Relaxed surfaces of Li3VO4 (Pmn21)

Miller indices refer to the conventional cell with roughly a = 6.3 Å, b = 5.4 Å, c = 4.9 Å. A slab's termination, or an adsorbate's site, needn't be the most stable one. Unless it was free, the lattice is the bulk crystal's, which may come from another functional.

A (110) slab (18 Li, 24 O and 6 V atoms), relaxed in r2SCAN+rVV10:
48
Lattice="4.8962 0 0 0 8.2662 0 0 0 26.1559" pbc="T T F"
Li 2.447 7.596 7.436
O 0.575 7.779 7.437
Li 0 6.005 7.726
O 3.015 5.829 7.813
O 0.584 2.171 8.396
Li 2.45 2.324 8.464
V 0.024 0.592 8.636
O 3.189 0.611 8.612
O 0.746 5.274 9.297
V 2.46 5.279 9.323
O 3.004 3.677 9.645
Li 0.053 3.509 9.68
O 0.53 0.036 10.188
Li 2.502 8.232 10.346
O 2.979 6.349 10.558
Li 0.055 6.48 10.706
Li 2.504 2.932 11.395
O 0.539 3.053 11.525
Li 0.054 1.167 11.688
O 2.993 1.088 11.856
O 0.546 5.714 12.448
Li 2.498 5.886 12.387
V 0.009 4.115 12.76
O 3.196 4.127 12.773
O 0.748 0.538 13.383
V 2.457 0.55 13.396
O 2.994 7.218 13.708
Li 0.05 7.045 13.769
O 0.544 3.577 14.3
Li 2.502 3.498 14.468
O 2.988 1.612 14.631
Li 0.056 1.733 14.761
Li 2.503 6.452 15.45
O 0.531 6.582 15.598
Li 0.054 4.7 15.81
O 2.979 4.629 15.968
O 0.556 0.988 16.511
Li 2.501 1.156 16.476
V 0.012 7.653 16.833
O 3.194 7.657 16.858
O 0.741 4.054 17.544
V 2.472 4.073 17.52
Li 0.002 2.341 17.692
O 3.032 2.493 17.76
O 0.567 7.102 18.343
Li 2.448 6.927 18.43
O 3.023 5.152 18.719
Li 4.895 5.336 18.72

A (120) slab (30 Li, 40 O and 10 V atoms), relaxed in r2SCAN+rVV10:
80
Lattice="4.8962 0 0 0 13.6399 0 0 0 27.7753" pbc="T T F"
O 3.03 3.491 7.41
Li 0.003 3.703 7.392
Li 2.456 5.283 7.602
O 0.584 5.48 7.66
O 3.019 0.89 8.544
O 0.739 2.492 8.637
Li 4.886 0.784 8.653
V 2.467 2.492 8.67
V 0.028 6.143 9.127
O 3.194 6.167 9.107
O 0.587 7.72 9.388
Li 2.454 7.844 9.495
O 3.006 11.381 9.946
Li 4.885 11.525 9.919
Li 2.5 13.264 9.92
O 0.532 13.335 10.115
O 2.971 3.159 10.178
Li 0.051 3.248 10.348
O 0.53 5.135 10.435
Li 2.505 5.012 10.551
Li 0.053 8.601 11.017
O 3.004 8.781 11.032
O 0.743 10.399 11.203
V 2.459 10.404 11.218
V 0.008 0.356 11.624
O 3.201 0.363 11.641
O 0.544 1.971 11.788
Li 2.505 2.172 11.772
Li 0.056 5.763 12.204
O 2.992 5.636 12.338
Li 2.505 7.534 12.47
O 0.541 7.608 12.637
O 2.985 11.042 12.724
Li 0.053 11.109 12.903
O 0.548 13.028 12.931
Li 2.505 12.89 13.066
O 2.995 3.034 13.442
Li 0.052 2.855 13.456
O 0.749 4.645 13.625
V 2.458 4.653 13.639
V 0.01 8.243 14.137
O 3.197 8.251 14.151
O 0.547 9.862 14.333
Li 2.5 10.041 14.319
Li 0.057 0.006 14.71
O 2.996 13.508 14.845
Li 2.501 1.786 14.872
O 0.537 1.854 15.052
O 2.989 5.287 15.138
Li 0.057 5.362 15.306
O 0.544 7.26 15.437
Li 2.504 7.133 15.571
Li 0.057 10.724 16.004
O 2.992 10.925 15.988
O 0.753 12.533 16.134
V 2.456 12.54 16.151
V 0.011 2.492 16.558
O 3.191 2.496 16.572
O 0.555 4.115 16.743
Li 2.501 4.295 16.758
Li 0.057 7.884 17.224
O 2.978 7.761 17.34
Li 2.499 9.648 17.427
O 0.523 9.737 17.597
O 2.98 13.201 17.66
O 0.558 1.515 17.83
Li 2.436 1.37 17.857
Li 0.052 13.272 17.855
Li 0.006 5.052 18.281
O 3.035 5.175 18.387
V 2.476 6.753 18.648
O 0.746 6.729 18.668
V 0.019 10.404 19.105
O 3.187 10.404 19.138
Li 2.438 12.112 19.122
O 0.571 12.006 19.231
O 3.032 7.416 20.115
Li 0.008 7.613 20.173
Li 2.451 9.193 20.383
O 0.581 9.405 20.366
